Relaxed structures: Fm-3m YN(100) on Pmc21 AlGaN2(010) [wurtzite (10-10)]

4 cells of YN(100) on 3 of AlGaN2(010), with [001] along [001]; the film is strained by +4.1% and −3.6% in the plane and +0.3% along its normal. The learned potential PET-MAD placed the film on the substrate, for up to three pairs of terminations. DFT then relaxed up to 6 Å on each side of the interface, with the rest of the substrate held and the rest of the film rigid, and the same atoms of each slab alone.

The interface (24 Al, 24 Ga, 88 N and 40 Y atoms), relaxed in r2SCAN+rVV10:
176
Lattice="0 5.0877 0 -9.4244 0 0 0 0 57.6" pbc="T T F"
N -6.283 1.965 6.669
N -3.141 1.965 6.669
N 0 1.965 6.669
Ga -6.283 0.17 6.883
Ga -3.142 0.17 6.883
Ga 0 0.17 6.883
Al -7.853 2.531 7.432
Al -4.711 2.531 7.432
Al -1.57 2.531 7.432
N -7.853 4.422 7.538
N -4.712 4.422 7.538
N -1.57 4.422 7.538
N -7.854 1.895 9.273
N -4.713 1.895 9.273
N -1.571 1.895 9.273
Al -7.854 0.012 9.357
Al -4.712 0.012 9.357
Al -1.571 0.012 9.357
Ga -6.283 2.53 10.201
Ga -3.142 2.53 10.201
Ga 0 2.53 10.201
N -6.283 4.499 10.183
N -3.142 4.499 10.183
N 0 4.499 10.183
Ga -6.283 0.002 12.041
Ga -3.141 0.002 12.041
Ga 0 0.002 12.041
N -6.283 1.963 12.07
N -3.141 1.963 12.07
N 0 1.963 12.07
Al -7.854 2.544 12.942
Al -4.712 2.544 12.942
Al -1.571 2.544 12.942
N -7.854 4.433 12.979
N -4.712 4.433 12.979
N -1.571 4.433 12.979
Al -7.854 0 14.744
Al -4.712 0 14.744
Al -1.571 0 14.744
N -7.854 1.889 14.707
N -4.712 1.889 14.707
N -1.571 1.889 14.707
Ga -6.283 2.546 15.645
Ga -3.141 2.546 15.645
Ga 0 2.546 15.645
N -6.283 4.507 15.616
N -3.141 4.507 15.616
N 0 4.507 15.616
Ga -6.283 0.002 17.476
Ga -3.141 0.002 17.476
Ga 0 0.002 17.476
N -6.283 1.963 17.505
N -3.141 1.963 17.505
N 0 1.963 17.505
Al -7.854 2.544 18.377
Al -4.712 2.544 18.377
Al -1.571 2.544 18.377
N -7.854 4.433 18.414
N -4.712 4.433 18.414
N -1.571 4.433 18.414
N -7.854 1.889 20.142
N -4.712 1.889 20.142
N -1.571 1.889 20.142
Al -7.854 0 20.179
Al -4.712 0 20.179
Al -1.571 0 20.179
Ga -6.283 2.546 21.08
Ga -3.141 2.546 21.08
Ga 0 2.546 21.08
N -6.283 4.507 21.051
N -3.141 4.507 21.051
N 0 4.507 21.051
N -9.367 1.957 22.949
N -6.34 1.957 22.949
N -3.141 1.956 22.93
Ga -9.382 5.083 22.922
Ga -6.325 5.083 22.922
Ga -3.141 5.079 22.893
Al -4.76 2.541 23.723
Al -1.522 2.541 23.724
N -4.728 4.42 23.773
N -1.555 4.42 23.774
Al -7.853 2.561 23.95
N -7.854 4.461 23.94
N -4.748 1.843 25.493
N -1.534 1.843 25.494
Al -4.719 5.047 25.554
Al -1.564 5.047 25.555
Al -7.853 0.002 25.803
N -7.853 1.934 25.843
Ga -3.141 2.647 25.962
N -3.142 4.421 26.315
N -6.209 4.523 26.496
N -0.073 4.523 26.496
Ga -6.125 2.611 26.632
Ga -0.157 2.611 26.633
N -5.549 2.379 28.622
N -0.729 2.379 28.623
Y -5.529 4.95 28.73
Y -0.748 4.95 28.732
Y -3.139 2.344 29.009
Y -7.851 2.306 29.08
N -7.851 0.042 29.162
N -3.139 0.131 29.153
N -3.139 2.428 31.332
N -7.851 2.395 31.381
Y -5.492 2.46 31.445
Y -0.786 2.46 31.445
N -5.496 4.824 31.439
N -0.781 4.824 31.439
Y -7.851 4.945 31.392
Y -3.139 4.955 31.36
Y -7.851 2.412 33.842
N -5.495 2.412 33.842
Y -3.139 2.412 33.842
N -0.782 2.412 33.842
N -7.851 4.956 33.842
Y -5.495 4.956 33.842
N -3.139 4.956 33.842
Y -0.782 4.956 33.842
N -7.851 2.412 36.292
Y -5.495 2.412 36.292
N -3.139 2.412 36.292
Y -0.782 2.412 36.292
Y -7.851 4.956 36.292
N -5.495 4.956 36.292
Y -3.139 4.956 36.292
N -0.782 4.956 36.292
Y -7.851 2.412 38.742
N -5.495 2.412 38.742
Y -3.139 2.412 38.742
N -0.782 2.412 38.742
N -7.851 4.956 38.742
Y -5.495 4.956 38.742
N -3.139 4.956 38.742
Y -0.782 4.956 38.742
N -7.851 2.412 41.191
Y -5.495 2.412 41.191
N -3.139 2.412 41.191
Y -0.782 2.412 41.191
Y -7.851 4.956 41.191
N -5.495 4.956 41.191
Y -3.139 4.956 41.191
N -0.782 4.956 41.191
Y -7.851 2.412 43.641
N -5.495 2.412 43.641
Y -3.139 2.412 43.641
N -0.782 2.412 43.641
N -7.851 4.956 43.641
Y -5.495 4.956 43.641
N -3.139 4.956 43.641
Y -0.782 4.956 43.641
N -7.851 2.412 46.091
Y -5.495 2.412 46.091
N -3.139 2.412 46.091
Y -0.782 2.412 46.091
Y -7.851 4.956 46.091
N -5.495 4.956 46.091
Y -3.139 4.956 46.091
N -0.782 4.956 46.091
Y -7.85 2.415 48.542
Y -3.138 2.415 48.542
Y -5.494 4.959 48.542
Y -0.782 4.959 48.542
N -5.496 2.407 48.561
N -0.783 2.407 48.561
N -7.852 4.951 48.561
N -3.14 4.951 48.561
N -7.851 2.409 50.886
Y -5.495 2.408 50.926
N -3.139 2.409 50.886
Y -0.783 2.408 50.926
Y -7.851 4.952 50.926
N -5.495 4.952 50.886
Y -3.139 4.952 50.926
N -0.783 4.952 50.886

The strained slab of Fm-3m YN(100) alone (40 N and 40 Y atoms), relaxed in r2SCAN+rVV10:
80
Lattice="0 5.0877 0 -9.4244 0 0 0 0 35.84" pbc="T T F"
Y -7.848 2.353 6.969
Y -3.136 2.353 6.969
N -5.492 2.52 7.018
N -0.78 2.52 7.018
Y -5.492 4.897 6.969
Y -0.78 4.896 6.969
N -7.848 5.064 7.018
N -3.136 5.064 7.018
N -7.848 2.41 9.338
N -3.136 2.411 9.338
N -5.491 4.954 9.337
N -0.779 4.954 9.338
Y -5.491 2.399 9.355
Y -0.779 2.4 9.355
Y -7.848 4.943 9.355
Y -3.135 4.943 9.355
Y -7.847 2.411 11.799
N -5.491 2.411 11.799
Y -3.135 2.411 11.799
N -0.779 2.411 11.799
N -7.847 4.955 11.799
Y -5.491 4.955 11.799
N -3.135 4.955 11.799
Y -0.779 4.955 11.799
N -7.847 2.411 14.249
Y -5.491 2.411 14.249
N -3.135 2.411 14.249
Y -0.779 2.411 14.249
Y -7.847 4.955 14.249
N -5.491 4.955 14.249
Y -3.135 4.955 14.249
N -0.779 4.955 14.249
Y -7.847 2.411 16.699
N -5.491 2.411 16.699
Y -3.135 2.411 16.699
N -0.779 2.411 16.699
N -7.847 4.955 16.699
Y -5.491 4.955 16.699
N -3.135 4.955 16.699
Y -0.779 4.955 16.699
N -7.847 2.411 19.149
Y -5.491 2.411 19.149
N -3.135 2.411 19.149
Y -0.779 2.411 19.149
Y -7.847 4.955 19.149
N -5.491 4.955 19.149
Y -3.135 4.955 19.149
N -0.779 4.955 19.149
Y -7.847 2.411 21.599
N -5.491 2.411 21.599
Y -3.135 2.411 21.599
N -0.779 2.411 21.599
N -7.847 4.955 21.599
Y -5.491 4.955 21.599
N -3.135 4.955 21.599
Y -0.779 4.955 21.599
N -7.847 2.411 24.048
Y -5.491 2.411 24.048
N -3.135 2.411 24.048
Y -0.779 2.411 24.048
Y -7.847 4.955 24.048
N -5.491 4.955 24.048
Y -3.135 4.955 24.048
N -0.779 4.955 24.048
Y -7.847 2.413 26.499
N -5.492 2.406 26.518
Y -3.135 2.413 26.499
N -0.78 2.406 26.518
N -7.848 4.949 26.518
N -3.136 4.949 26.518
Y -5.491 4.957 26.499
Y -0.779 4.957 26.499
N -7.848 2.407 28.843
N -3.136 2.407 28.843
N -5.492 4.951 28.843
N -0.78 4.951 28.843
Y -5.492 2.407 28.883
Y -0.78 2.407 28.883
Y -7.848 4.95 28.883
Y -3.136 4.95 28.883
